Relaxed structures from a DFT study of an adlayer of CO on Si-terminated NiSi2(111)

They can include metastable forms and reference structures, such as a clean host or a free molecule. Learned potentials proposed many of the starting structures, and made any amorphous part.

A slab (C9Ni36O9Si72), relaxed in rev-vdW-DF2 with the first 54 atoms held:
126
Lattice="11.5344 0 0 -5.7672 9.9891 0 0 0 27.5" pbc="T T F"
Si 0 2.22 6
Si 3.845 2.22 6
Si 7.69 2.22 6
Si -1.922 5.55 6
Si 1.922 5.55 6
Si 5.767 5.55 6
Si -3.845 8.879 6
Si 0 8.879 6
Si 3.845 8.879 6
Ni 1.922 1.11 6.785
Ni 5.767 1.11 6.785
Ni 9.612 1.11 6.785
Ni 0 4.44 6.785
Ni 3.845 4.44 6.785
Ni 7.69 4.44 6.785
Ni -1.922 7.769 6.785
Ni 1.922 7.769 6.785
Ni 5.767 7.769 6.785
Si 0 0 7.57
Si 3.845 0 7.57
Si 7.69 0 7.57
Si -1.922 3.33 7.57
Si 1.922 3.33 7.57
Si 5.767 3.33 7.57
Si -3.845 6.659 7.57
Si 0 6.659 7.57
Si 3.845 6.659 7.57
Si 1.922 1.11 9.139
Si 5.767 1.11 9.139
Si 9.612 1.11 9.139
Si 0 4.44 9.139
Si 3.845 4.44 9.139
Si 7.69 4.44 9.139
Si -1.922 7.769 9.139
Si 1.922 7.769 9.139
Si 5.767 7.769 9.139
Ni 0 0 9.924
Ni 3.845 0 9.924
Ni 7.69 0 9.924
Ni -1.922 3.33 9.924
Ni 1.922 3.33 9.924
Ni 5.767 3.33 9.924
Ni -3.845 6.659 9.924
Ni 0 6.659 9.924
Ni 3.845 6.659 9.924
Si 0 2.22 10.709
Si 3.845 2.22 10.709
Si 7.69 2.22 10.709
Si -1.922 5.55 10.709
Si 1.922 5.55 10.709
Si 5.767 5.55 10.709
Si -3.845 8.879 10.709
Si 0 8.879 10.709
Si 3.845 8.879 10.709
Si 7.688 0.014 12.283
Si -1.867 3.335 12.29
Si 1.968 3.301 12.272
Si 5.802 3.337 12.279
Si 0.027 6.641 12.269
Si -3.813 6.67 12.289
Si 3.863 6.653 12.268
Si -1.896 9.96 12.281
Si 5.781 9.963 12.275
Ni 1.952 5.528 13.033
Ni 3.823 8.877 13.018
Ni 0.059 2.176 13.064
Ni 3.894 2.195 13.054
Ni 7.736 2.265 13.072
Ni -1.889 5.569 13.1
Ni 5.79 5.562 13.06
Ni 0.016 8.836 13.089
Ni -3.831 8.887 13.095
Si 5.825 1.09 13.793
Si 9.631 1.1 13.831
Si 0.04 4.409 13.823
Si 3.883 4.42 13.796
Si 5.744 7.781 13.812
Si 2 1.109 13.902
Si 7.712 4.485 13.873
Si 1.939 7.73 13.888
Si -1.908 7.782 13.943
Si 0.091 2.095 15.411
Si 3.97 2.191 15.429
Si 7.739 2.351 15.415
Si -1.795 5.522 15.441
Si 2.02 5.475 15.389
Si 5.821 5.517 15.437
Si 3.731 8.894 15.377
Si 0.089 8.816 15.462
Si -3.882 8.889 15.452
Ni 5.898 1.071 16.071
Ni 0.093 4.328 16.135
Ni 3.943 4.382 16.098
Ni 5.697 7.799 16.091
Ni 9.619 1.126 16.16
Ni 2.031 1.081 16.348
Ni 7.778 4.538 16.291
Ni 1.934 7.647 16.321
Ni -1.928 7.788 16.361
Si 3.995 0.03 16.868
Si 2.026 3.334 16.891
Si 0.106 6.455 16.943
Si 3.907 6.585 16.862
Si 7.614 6.738 16.854
Si 5.633 9.92 16.945
Si -1.751 3.242 16.959
Si 5.835 3.278 17.039
Si 7.747 0.45 17.233
C 1.928 8.625 18.041
C 1.211 0.58 18.13
C 8.567 4.17 18.1
C -1.165 7.261 18.131
C 7.137 7.063 18.621
C 4.361 0.355 18.651
C 2.268 3.526 18.703
C 4.01 6.253 18.667
C 7.518 1.526 18.842
O 8.405 4.552 19.212
O 1.866 8.33 19.192
O 1.505 0.637 19.278
O -1.413 7.388 19.282
O 6.953 7.36 19.718
O 4.56 0.53 19.771
O 2.417 3.6 19.845
O 4.087 6.087 19.808
O 7.386 1.529 19.99

A slab (C11Ni36O11Si72), relaxed in rev-vdW-DF2 with the first 54 atoms held:
130
Lattice="11.5344 0 0 -5.7672 9.9891 0 0 0 27.5" pbc="T T F"
Si 0 2.22 6
Si 3.845 2.22 6
Si 7.69 2.22 6
Si -1.922 5.55 6
Si 1.922 5.55 6
Si 5.767 5.55 6
Si -3.845 8.879 6
Si 0 8.879 6
Si 3.845 8.879 6
Ni 1.922 1.11 6.785
Ni 5.767 1.11 6.785
Ni 9.612 1.11 6.785
Ni 0 4.44 6.785
Ni 3.845 4.44 6.785
Ni 7.69 4.44 6.785
Ni -1.922 7.769 6.785
Ni 1.922 7.769 6.785
Ni 5.767 7.769 6.785
Si 0 0 7.57
Si 3.845 0 7.57
Si 7.69 0 7.57
Si -1.922 3.33 7.57
Si 1.922 3.33 7.57
Si 5.767 3.33 7.57
Si -3.845 6.659 7.57
Si 0 6.659 7.57
Si 3.845 6.659 7.57
Si 1.922 1.11 9.139
Si 5.767 1.11 9.139
Si 9.612 1.11 9.139
Si 0 4.44 9.139
Si 3.845 4.44 9.139
Si 7.69 4.44 9.139
Si -1.922 7.769 9.139
Si 1.922 7.769 9.139
Si 5.767 7.769 9.139
Ni 0 0 9.924
Ni 3.845 0 9.924
Ni 7.69 0 9.924
Ni -1.922 3.33 9.924
Ni 1.922 3.33 9.924
Ni 5.767 3.33 9.924
Ni -3.845 6.659 9.924
Ni 0 6.659 9.924
Ni 3.845 6.659 9.924
Si 0 2.22 10.709
Si 3.845 2.22 10.709
Si 7.69 2.22 10.709
Si -1.922 5.55 10.709
Si 1.922 5.55 10.709
Si 5.767 5.55 10.709
Si -3.845 8.879 10.709
Si 0 8.879 10.709
Si 3.845 8.879 10.709
Si -1.906 3.302 12.277
Si 1.929 3.288 12.292
Si 5.772 3.33 12.284
Si -3.832 6.669 12.278
Si 0.031 6.652 12.274
Si 3.854 6.679 12.283
Si -5.725 9.963 12.278
Si -1.872 9.971 12.277
Si 1.986 9.976 12.275
Ni 7.694 2.205 13.021
Ni -1.908 5.548 13.048
Ni 1.944 5.523 13.024
Ni 0.073 8.871 13.043
Ni -0.009 2.174 13.097
Ni 3.864 2.19 13.059
Ni 5.76 5.587 13.057
Ni -3.787 8.876 13.071
Ni 3.906 8.886 13.164
Si 7.687 4.433 13.74
Si 0.012 4.418 13.792
Si 3.864 4.41 13.805
Si -1.844 7.773 13.821
Si 1.942 1.097 13.892
Si 5.797 1.09 13.874
Si 9.585 1.115 13.946
Si 1.983 7.736 13.891
Si 5.838 7.791 13.934
Si 3.889 2.117 15.445
Si 7.734 2.215 15.389
Si -1.944 5.507 15.384
Si 1.91 5.503 15.377
Si 5.731 5.584 15.404
Si -3.666 8.852 15.447
Si 0.193 8.87 15.397
Si -0.016 2.148 15.466
Si 3.903 8.888 15.533
Ni 7.596 4.42 16
Ni -0.019 4.39 16.081
Ni 3.835 4.367 16.094
Ni -1.752 7.735 16.109
Ni 5.823 1.074 16.223
Ni 1.952 1.104 16.28
Ni 2.04 7.677 16.291
Ni 5.943 7.752 16.346
Ni 9.55 1.199 16.466
Si 1.909 3.338 16.84
Si 5.775 3.303 16.845
Si 3.885 6.487 16.908
Si -3.649 6.572 16.913
Si 0.064 6.588 16.851
Si -5.692 9.961 16.866
Si -1.981 3.497 16.952
Si -1.478 9.712 17.24
Si 7.614 0.506 17.457
C 2.684 0.576 18.033
C 2.08 8.624 18.046
C 5.193 7.245 18.122
C 10.462 0.744 18.175
C 5.461 3.608 18.633
C 8.797 4.262 18.598
C 1.904 3.541 18.672
C -3.134 5.835 18.665
C 0.093 6.255 18.666
C -0.788 9.121 18.952
O 2.326 8.235 19.15
O 2.339 0.651 19.169
O 10.312 0.909 19.337
C 7.417 1.239 19.258
O 5.433 7.392 19.266
O 8.518 3.578 19.563
O -3.192 6.382 19.734
O 1.939 3.728 19.809
O 5.3 3.826 19.757
O 0.143 6.079 19.803
O -0.963 9.005 20.086
O 7.112 1.143 20.358

A slab (C11Ni36O11Si72), relaxed in rev-vdW-DF2 with the first 54 atoms held:
130
Lattice="11.5344 0 0 -5.7672 9.9891 0 0 0 27.5" pbc="T T F"
Si 0 2.22 6
Si 3.845 2.22 6
Si 7.69 2.22 6
Si -1.922 5.55 6
Si 1.922 5.55 6
Si 5.767 5.55 6
Si -3.845 8.879 6
Si 0 8.879 6
Si 3.845 8.879 6
Ni 1.922 1.11 6.785
Ni 5.767 1.11 6.785
Ni 9.612 1.11 6.785
Ni 0 4.44 6.785
Ni 3.845 4.44 6.785
Ni 7.69 4.44 6.785
Ni -1.922 7.769 6.785
Ni 1.922 7.769 6.785
Ni 5.767 7.769 6.785
Si 0 0 7.57
Si 3.845 0 7.57
Si 7.69 0 7.57
Si -1.922 3.33 7.57
Si 1.922 3.33 7.57
Si 5.767 3.33 7.57
Si -3.845 6.659 7.57
Si 0 6.659 7.57
Si 3.845 6.659 7.57
Si 1.922 1.11 9.139
Si 5.767 1.11 9.139
Si 9.612 1.11 9.139
Si 0 4.44 9.139
Si 3.845 4.44 9.139
Si 7.69 4.44 9.139
Si -1.922 7.769 9.139
Si 1.922 7.769 9.139
Si 5.767 7.769 9.139
Ni 0 0 9.924
Ni 3.845 0 9.924
Ni 7.69 0 9.924
Ni -1.922 3.33 9.924
Ni 1.922 3.33 9.924
Ni 5.767 3.33 9.924
Ni -3.845 6.659 9.924
Ni 0 6.659 9.924
Ni 3.845 6.659 9.924
Si 0 2.22 10.709
Si 3.845 2.22 10.709
Si 7.69 2.22 10.709
Si -1.922 5.55 10.709
Si 1.922 5.55 10.709
Si 5.767 5.55 10.709
Si -3.845 8.879 10.709
Si 0 8.879 10.709
Si 3.845 8.879 10.709
Si -1.869 3.308 12.279
Si 1.954 3.304 12.274
Si 5.806 3.336 12.277
Si 0.013 6.647 12.281
Si 3.851 6.649 12.281
Si -3.802 6.652 12.283
Si -5.741 9.942 12.286
Si -1.898 9.976 12.268
Si 1.919 9.985 12.284
Ni 0.048 2.162 13.034
Ni 3.898 2.206 13.034
Ni 7.736 2.236 13.045
Ni -1.889 5.522 13.073
Ni 1.93 5.522 13.072
Ni 5.792 5.565 13.054
Ni -3.786 8.857 13.104
Ni -0.016 8.864 13.094
Ni 3.821 8.866 13.055
Si 3.878 4.434 13.802
Si 5.767 7.791 13.815
Si 1.995 1.094 13.89
Si 5.83 1.116 13.853
Si 9.64 1.091 13.859
Si 0.031 4.37 13.851
Si 7.699 4.461 13.883
Si 1.906 7.742 13.879
Si -1.895 7.72 13.973
Si 0.1 2.072 15.382
Si 3.923 2.266 15.391
Si 7.812 2.308 15.391
Si -1.856 5.447 15.442
Si 1.971 5.55 15.448
Si 5.771 5.62 15.432
Si 3.754 8.838 15.415
Si 0.018 8.94 15.445
Si -3.781 8.912 15.474
Ni 0.067 4.291 16.146
Ni 3.898 4.473 16.097
Ni 5.767 7.853 16.095
Ni 9.656 1.092 16.188
Ni 5.891 1.19 16.163
Ni 2.086 1.104 16.311
Ni 7.701 4.501 16.269
Ni 1.856 7.731 16.257
Ni -1.877 7.684 16.384
Si 4.043 0.118 16.947
Si 2.019 3.342 16.878
Si 5.787 3.368 16.898
Si 0.033 6.497 16.866
Si 7.63 6.711 16.853
Si 3.894 6.669 17.01
Si 7.771 0.492 17.281
Si -1.461 3.015 17.296
Si 5.394 9.771 17.253
C 1.281 0.545 18.04
C 8.637 4.157 17.986
C 1.743 8.661 17.987
C -1.789 8.615 18.146
C 7.143 6.883 18.647
C 2.292 3.506 18.691
C 5.601 3.591 18.715
C 0.076 6.027 18.674
C 4.545 9.179 18.897
C 7.77 1.452 18.962
C -0.697 2.563 18.987
O 8.53 4.638 19.08
O 1.457 8.327 19.099
O 1.662 0.506 19.169
O -1.792 8.339 19.298
O 6.871 7.107 19.741
O 2.452 3.555 19.834
O -0.067 5.697 19.766
O 5.477 3.745 19.854
O 4.585 9.104 20.049
O 7.71 1.424 20.116
O -0.629 2.594 20.139

A slab (C11Ni36O11Si72), relaxed in rev-vdW-DF2 with the first 54 atoms held:
130
Lattice="11.5344 0 0 -5.7672 9.9891 0 0 0 27.5" pbc="T T F"
Si 0 2.22 6
Si 3.845 2.22 6
Si 7.69 2.22 6
Si -1.922 5.55 6
Si 1.922 5.55 6
Si 5.767 5.55 6
Si -3.845 8.879 6
Si 0 8.879 6
Si 3.845 8.879 6
Ni 1.922 1.11 6.785
Ni 5.767 1.11 6.785
Ni 9.612 1.11 6.785
Ni 0 4.44 6.785
Ni 3.845 4.44 6.785
Ni 7.69 4.44 6.785
Ni -1.922 7.769 6.785
Ni 1.922 7.769 6.785
Ni 5.767 7.769 6.785
Si 0 0 7.57
Si 3.845 0 7.57
Si 7.69 0 7.57
Si -1.922 3.33 7.57
Si 1.922 3.33 7.57
Si 5.767 3.33 7.57
Si -3.845 6.659 7.57
Si 0 6.659 7.57
Si 3.845 6.659 7.57
Si 1.922 1.11 9.139
Si 5.767 1.11 9.139
Si 9.612 1.11 9.139
Si 0 4.44 9.139
Si 3.845 4.44 9.139
Si 7.69 4.44 9.139
Si -1.922 7.769 9.139
Si 1.922 7.769 9.139
Si 5.767 7.769 9.139
Ni 0 0 9.924
Ni 3.845 0 9.924
Ni 7.69 0 9.924
Ni -1.922 3.33 9.924
Ni 1.922 3.33 9.924
Ni 5.767 3.33 9.924
Ni -3.845 6.659 9.924
Ni 0 6.659 9.924
Ni 3.845 6.659 9.924
Si 0 2.22 10.709
Si 3.845 2.22 10.709
Si 7.69 2.22 10.709
Si -1.922 5.55 10.709
Si 1.922 5.55 10.709
Si 5.767 5.55 10.709
Si -3.845 8.879 10.709
Si 0 8.879 10.709
Si 3.845 8.879 10.709
Si 7.68 0.009 12.284
Si -1.86 3.338 12.29
Si 1.97 3.301 12.281
Si 5.811 3.334 12.281
Si -3.812 6.665 12.287
Si 0.028 6.651 12.278
Si 3.856 6.653 12.273
Si -1.897 9.96 12.286
Si 5.775 9.962 12.275
Ni 3.907 2.193 13.045
Ni 7.748 2.254 13.04
Ni 1.948 5.522 13.046
Ni 5.79 5.561 13.048
Ni 3.813 8.878 13.029
Ni 0.059 2.177 13.065
Ni -1.888 5.571 13.098
Ni -3.833 8.876 13.089
Ni 0.008 8.854 13.121
Si 5.847 1.113 13.836
Si 9.64 1.099 13.841
Si 3.885 4.417 13.808
Si 5.738 7.784 13.815
Si 2.003 1.098 13.892
Si 0.031 4.404 13.853
Si 7.717 4.472 13.883
Si 1.929 7.729 13.896
Si -1.915 7.773 13.964
Si 0.106 2.102 15.406
Si 3.932 2.171 15.425
Si 7.821 2.316 15.391
Si 1.998 5.472 15.409
Si 5.803 5.551 15.42
Si -3.887 8.874 15.446
Si 3.722 8.889 15.39
Si -1.813 5.509 15.455
Si 0.068 8.839 15.494
Ni 5.918 1.122 16.128
Ni 3.931 4.375 16.107
Ni 5.682 7.79 16.103
Ni 9.67 1.112 16.182
Ni 0.086 4.307 16.177
Ni 2.036 1.064 16.345
Ni 7.735 4.518 16.273
Ni 1.906 7.652 16.329
Ni -1.947 7.789 16.381
Si 4.002 0.035 16.897
Si 2.02 3.316 16.934
Si 5.843 3.312 16.886
Si 3.886 6.584 16.877
Si 7.6 6.723 16.867
Si 0.081 6.447 16.963
Si 5.655 9.901 16.972
Si 7.782 0.429 17.236
Si -1.449 3.024 17.312
C 8.637 4.164 17.992
C 1.269 0.478 18.136
C 1.909 8.614 18.056
C -1.185 7.255 18.152
C 4.454 0.379 18.66
C 5.7 3.476 18.71
C 3.933 6.256 18.685
C 7.115 6.955 18.655
C 2.277 3.362 18.753
C 7.815 1.414 18.91
C -0.626 2.562 18.984
O 8.508 4.61 19.097
O 1.69 0.367 19.244
O 1.823 8.316 19.205
O -1.428 7.401 19.302
O 4.753 0.546 19.761
O 3.971 6.095 19.828
O 6.897 7.23 19.751
O 2.488 3.349 19.891
O 5.565 3.567 19.855
O 7.843 1.356 20.064
O -0.579 2.593 20.137

A slab (C11Ni36O11Si72), relaxed in rev-vdW-DF2 with the first 54 atoms held:
130
Lattice="11.5344 0 0 -5.7672 9.9891 0 0 0 27.5" pbc="T T F"
Si 0 2.22 6
Si 3.845 2.22 6
Si 7.69 2.22 6
Si -1.922 5.55 6
Si 1.922 5.55 6
Si 5.767 5.55 6
Si -3.845 8.879 6
Si 0 8.879 6
Si 3.845 8.879 6
Ni 1.922 1.11 6.785
Ni 5.767 1.11 6.785
Ni 9.612 1.11 6.785
Ni 0 4.44 6.785
Ni 3.845 4.44 6.785
Ni 7.69 4.44 6.785
Ni -1.922 7.769 6.785
Ni 1.922 7.769 6.785
Ni 5.767 7.769 6.785
Si 0 0 7.57
Si 3.845 0 7.57
Si 7.69 0 7.57
Si -1.922 3.33 7.57
Si 1.922 3.33 7.57
Si 5.767 3.33 7.57
Si -3.845 6.659 7.57
Si 0 6.659 7.57
Si 3.845 6.659 7.57
Si 1.922 1.11 9.139
Si 5.767 1.11 9.139
Si 9.612 1.11 9.139
Si 0 4.44 9.139
Si 3.845 4.44 9.139
Si 7.69 4.44 9.139
Si -1.922 7.769 9.139
Si 1.922 7.769 9.139
Si 5.767 7.769 9.139
Ni 0 0 9.924
Ni 3.845 0 9.924
Ni 7.69 0 9.924
Ni -1.922 3.33 9.924
Ni 1.922 3.33 9.924
Ni 5.767 3.33 9.924
Ni -3.845 6.659 9.924
Ni 0 6.659 9.924
Ni 3.845 6.659 9.924
Si 0 2.22 10.709
Si 3.845 2.22 10.709
Si 7.69 2.22 10.709
Si -1.922 5.55 10.709
Si 1.922 5.55 10.709
Si 5.767 5.55 10.709
Si -3.845 8.879 10.709
Si 0 8.879 10.709
Si 3.845 8.879 10.709
Si 7.685 0.014 12.287
Si -1.868 3.34 12.282
Si 1.972 3.279 12.275
Si 5.819 3.316 12.274
Si 3.85 6.646 12.273
Si -3.813 6.654 12.275
Si 0.019 6.669 12.28
Si -1.884 9.943 12.274
Si 5.768 9.958 12.281
Ni 0.047 2.181 13.041
Ni 1.917 5.509 13.017
Ni -3.826 8.87 13.039
Ni 3.928 2.155 13.057
Ni 7.755 2.252 13.059
Ni 5.792 5.548 13.062
Ni -1.888 5.569 13.075
Ni 3.809 8.864 13.057
Ni 0.018 8.874 13.178
Si 3.862 4.404 13.719
Si 0.015 4.392 13.843
Si 5.765 7.776 13.805
Si 1.989 1.088 13.867
Si 5.88 1.126 13.925
Si 9.646 1.097 13.855
Si 7.723 4.465 13.876
Si 1.924 7.699 13.883
Si -1.932 7.765 13.936
Si 0.099 2.091 15.391
Si 3.961 2.114 15.422
Si 7.819 2.32 15.444
Si -1.824 5.509 15.431
Si 1.978 5.49 15.374
Si 5.758 5.524 15.412
Si 3.757 8.845 15.393
Si -3.913 8.866 15.402
Si 0.048 8.861 15.517
Ni 3.839 4.324 15.963
Ni 5.681 7.779 16.1
Ni 9.693 1.081 16.188
Ni 0.06 4.325 16.153
Ni 7.736 4.534 16.243
Ni 2.025 1.072 16.264
Ni -1.943 7.75 16.336
Ni 1.931 7.65 16.331
Ni 5.957 1.177 16.351
Si 1.988 3.299 16.874
Si 5.763 3.465 16.938
Si 0.081 6.45 16.938
Si 3.924 6.48 16.912
Si 7.595 6.72 16.866
Si -1.856 9.963 16.851
Si 7.839 0.056 16.969
Si -1.471 3.045 17.267
Si 5.371 9.72 17.29
C 1.306 0.44 18
C 8.543 4.088 17.989
C 5.117 0.695 18.14
C -1.185 7.253 18.134
C 1.917 8.524 18.139
C 2.121 3.331 18.719
C 5.178 4.222 18.679
C 4.293 5.628 18.655
C 7.192 6.926 18.684
C -0.705 2.546 18.972
C 4.599 9.278 18.991
O 1.765 0.331 19.097
O 8.301 4.357 19.125
O 5.378 0.775 19.284
O -1.417 7.448 19.275
O 1.715 8.204 19.257
O 5.316 3.685 19.742
O 3.837 6.01 19.701
O 7.042 7.226 19.782
O 2.259 3.357 19.862
O -0.776 2.551 20.123
O 4.627 9.21 20.139

A slab (C13Ni36O13Si72), relaxed in rev-vdW-DF2 with the first 54 atoms held:
134
Lattice="11.5344 0 0 -5.7672 9.9891 0 0 0 27.5" pbc="T T F"
Si 0 2.22 6
Si 3.845 2.22 6
Si 7.69 2.22 6
Si -1.922 5.55 6
Si 1.922 5.55 6
Si 5.767 5.55 6
Si -3.845 8.879 6
Si 0 8.879 6
Si 3.845 8.879 6
Ni 1.922 1.11 6.785
Ni 5.767 1.11 6.785
Ni 9.612 1.11 6.785
Ni 0 4.44 6.785
Ni 3.845 4.44 6.785
Ni 7.69 4.44 6.785
Ni -1.922 7.769 6.785
Ni 1.922 7.769 6.785
Ni 5.767 7.769 6.785
Si 0 0 7.57
Si 3.845 0 7.57
Si 7.69 0 7.57
Si -1.922 3.33 7.57
Si 1.922 3.33 7.57
Si 5.767 3.33 7.57
Si -3.845 6.659 7.57
Si 0 6.659 7.57
Si 3.845 6.659 7.57
Si 1.922 1.11 9.139
Si 5.767 1.11 9.139
Si 9.612 1.11 9.139
Si 0 4.44 9.139
Si 3.845 4.44 9.139
Si 7.69 4.44 9.139
Si -1.922 7.769 9.139
Si 1.922 7.769 9.139
Si 5.767 7.769 9.139
Ni 0 0 9.924
Ni 3.845 0 9.924
Ni 7.69 0 9.924
Ni -1.922 3.33 9.924
Ni 1.922 3.33 9.924
Ni 5.767 3.33 9.924
Ni -3.845 6.659 9.924
Ni 0 6.659 9.924
Ni 3.845 6.659 9.924
Si 0 2.22 10.709
Si 3.845 2.22 10.709
Si 7.69 2.22 10.709
Si -1.922 5.55 10.709
Si 1.922 5.55 10.709
Si 5.767 5.55 10.709
Si -3.845 8.879 10.709
Si 0 8.879 10.709
Si 3.845 8.879 10.709
Si 7.671 0.003 12.277
Si -1.862 3.333 12.286
Si 1.973 3.285 12.288
Si 5.816 3.324 12.274
Si -3.799 6.648 12.274
Si 3.848 6.643 12.27
Si 0.022 6.681 12.277
Si 5.785 9.934 12.285
Si -1.908 9.969 12.275
Ni 0.051 2.154 13.02
Ni 7.751 2.235 13.031
Ni 1.926 5.511 13.032
Ni 5.798 5.556 13.042
Ni 3.808 8.861 13.026
Ni 3.936 2.195 13.1
Ni -1.867 5.58 13.092
Ni -3.81 8.832 13.101
Ni -0.022 8.896 13.166
Si 9.641 1.082 13.842
Si 0.029 4.362 13.828
Si 3.873 4.436 13.791
Si 7.731 4.451 13.822
Si 5.731 7.776 13.822
Si 1.998 1.074 13.856
Si 1.902 7.725 13.867
Si 5.887 1.161 13.965
Si -1.92 7.749 14.056
Si 0.094 2.037 15.355
Si 7.809 2.283 15.395
Si 1.929 5.518 15.394
Si 5.814 5.512 15.377
Si 3.686 8.851 15.376
Si 3.945 2.214 15.466
Si -1.844 5.472 15.452
Si -3.938 8.789 15.47
Si 0.018 9.011 15.496
Ni 0.086 4.26 16.12
Ni 3.867 4.461 16.077
Ni 5.612 7.745 16.11
Ni 2.038 1.033 16.224
Ni 9.675 1.037 16.179
Ni 7.786 4.465 16.159
Ni 1.79 7.724 16.258
Ni 5.935 1.313 16.466
Ni -2.045 7.616 16.655
Si 2.014 3.269 16.838
Si -1.829 9.946 16.795
Si 0.001 6.46 16.873
Si 3.772 6.638 16.863
Si 5.823 3.562 17.012
Si 7.394 6.577 17.002
Si -1.421 2.954 17.261
Si 5.353 9.679 17.306
Si 7.891 0.551 17.423
C 8.694 4.114 17.889
C 1.298 0.442 17.983
C 1.652 8.722 17.976
C 4.987 0.805 18.148
C -2.126 7.763 18.442
C 2.369 3.341 18.644
C 0.146 5.894 18.631
C 6.586 6.088 18.732
C 3.494 6.494 18.678
C 5.859 4.487 18.756
C -0.61 2.53 18.933
O 8.577 4.603 18.984
O 1.178 8.393 19.03
C 4.521 9.259 18.988
O 1.759 0.375 19.079
C 7.998 1.452 19.094
O 5.058 0.988 19.313
O -2.156 7.854 19.59
O 0.198 5.544 19.729
O 6.46 6.736 19.725
O 2.541 3.418 19.78
O 5.448 4.126 19.814
O 3.295 6.351 19.806
O -0.485 2.59 20.079
O 4.526 9.218 20.143
O 7.993 1.647 20.227

A slab (C13Ni36O13Si72), relaxed in rev-vdW-DF2 with the first 54 atoms held:
134
Lattice="11.5344 0 0 -5.7672 9.9891 0 0 0 27.5" pbc="T T F"
Si 0 2.22 6
Si 3.845 2.22 6
Si 7.69 2.22 6
Si -1.922 5.55 6
Si 1.922 5.55 6
Si 5.767 5.55 6
Si -3.845 8.879 6
Si 0 8.879 6
Si 3.845 8.879 6
Ni 1.922 1.11 6.785
Ni 5.767 1.11 6.785
Ni 9.612 1.11 6.785
Ni 0 4.44 6.785
Ni 3.845 4.44 6.785
Ni 7.69 4.44 6.785
Ni -1.922 7.769 6.785
Ni 1.922 7.769 6.785
Ni 5.767 7.769 6.785
Si 0 0 7.57
Si 3.845 0 7.57
Si 7.69 0 7.57
Si -1.922 3.33 7.57
Si 1.922 3.33 7.57
Si 5.767 3.33 7.57
Si -3.845 6.659 7.57
Si 0 6.659 7.57
Si 3.845 6.659 7.57
Si 1.922 1.11 9.139
Si 5.767 1.11 9.139
Si 9.612 1.11 9.139
Si 0 4.44 9.139
Si 3.845 4.44 9.139
Si 7.69 4.44 9.139
Si -1.922 7.769 9.139
Si 1.922 7.769 9.139
Si 5.767 7.769 9.139
Ni 0 0 9.924
Ni 3.845 0 9.924
Ni 7.69 0 9.924
Ni -1.922 3.33 9.924
Ni 1.922 3.33 9.924
Ni 5.767 3.33 9.924
Ni -3.845 6.659 9.924
Ni 0 6.659 9.924
Ni 3.845 6.659 9.924
Si 0 2.22 10.709
Si 3.845 2.22 10.709
Si 7.69 2.22 10.709
Si -1.922 5.55 10.709
Si 1.922 5.55 10.709
Si 5.767 5.55 10.709
Si -3.845 8.879 10.709
Si 0 8.879 10.709
Si 3.845 8.879 10.709
Si 7.669 0.003 12.277
Si -1.864 3.334 12.286
Si 1.971 3.285 12.288
Si 5.814 3.325 12.274
Si -3.802 6.649 12.274
Si 3.846 6.643 12.27
Si 0.019 6.681 12.277
Si 5.783 9.935 12.285
Si -1.91 9.97 12.275
Ni 0.049 2.155 13.02
Ni 7.749 2.235 13.031
Ni 1.923 5.512 13.032
Ni 5.795 5.556 13.042
Ni 3.806 8.861 13.026
Ni 3.934 2.196 13.099
Ni -1.87 5.581 13.091
Ni -3.813 8.833 13.102
Ni -0.025 8.896 13.165
Si 9.638 1.082 13.843
Si 0.026 4.363 13.827
Si 3.871 4.436 13.79
Si 7.728 4.452 13.822
Si 5.729 7.777 13.823
Si 1.996 1.075 13.857
Si 1.899 7.726 13.867
Si 5.884 1.161 13.964
Si -1.923 7.75 14.056
Si 0.088 2.039 15.355
Si 7.804 2.284 15.395
Si 1.924 5.52 15.395
Si 5.809 5.514 15.376
Si 3.681 8.853 15.377
Si 3.941 2.215 15.465
Si -1.85 5.474 15.452
Si -3.944 8.791 15.471
Si 0.012 9.012 15.495
Ni 0.079 4.262 16.119
Ni 3.862 4.462 16.075
Ni 5.606 7.747 16.111
Ni 2.033 1.036 16.225
Ni 9.669 1.039 16.179
Ni 7.78 4.466 16.158
Ni 1.784 7.725 16.258
Ni 5.929 1.313 16.465
Ni -2.052 7.618 16.655
Si 2.008 3.272 16.838
Si -1.835 9.948 16.795
Si -0.005 6.462 16.874
Si 3.766 6.639 16.862
Si 5.817 3.562 17.01
Si 7.389 6.578 17.003
Si -1.427 2.957 17.261
Si 5.348 9.683 17.306
Si 7.884 0.551 17.422
C 8.684 4.113 17.89
C 1.292 0.448 17.984
C 1.643 8.723 17.976
C 4.98 0.808 18.147
C -2.137 7.764 18.442
C 2.352 3.355 18.645
C 0.133 5.898 18.634
C 6.577 6.089 18.732
C 3.482 6.492 18.676
C 5.848 4.489 18.753
C -0.621 2.529 18.933
O 8.563 4.598 18.987
O 1.171 8.394 19.03
C 4.517 9.262 18.988
O 1.753 0.383 19.081
C 7.992 1.448 19.096
O 5.049 0.995 19.312
O -2.17 7.856 19.59
O 0.168 5.546 19.731
O 6.45 6.736 19.725
O 2.516 3.434 19.783
O 5.432 4.129 19.81
O 3.286 6.355 19.805
O -0.498 2.585 20.079
O 4.522 9.217 20.143
O 7.99 1.633 20.23
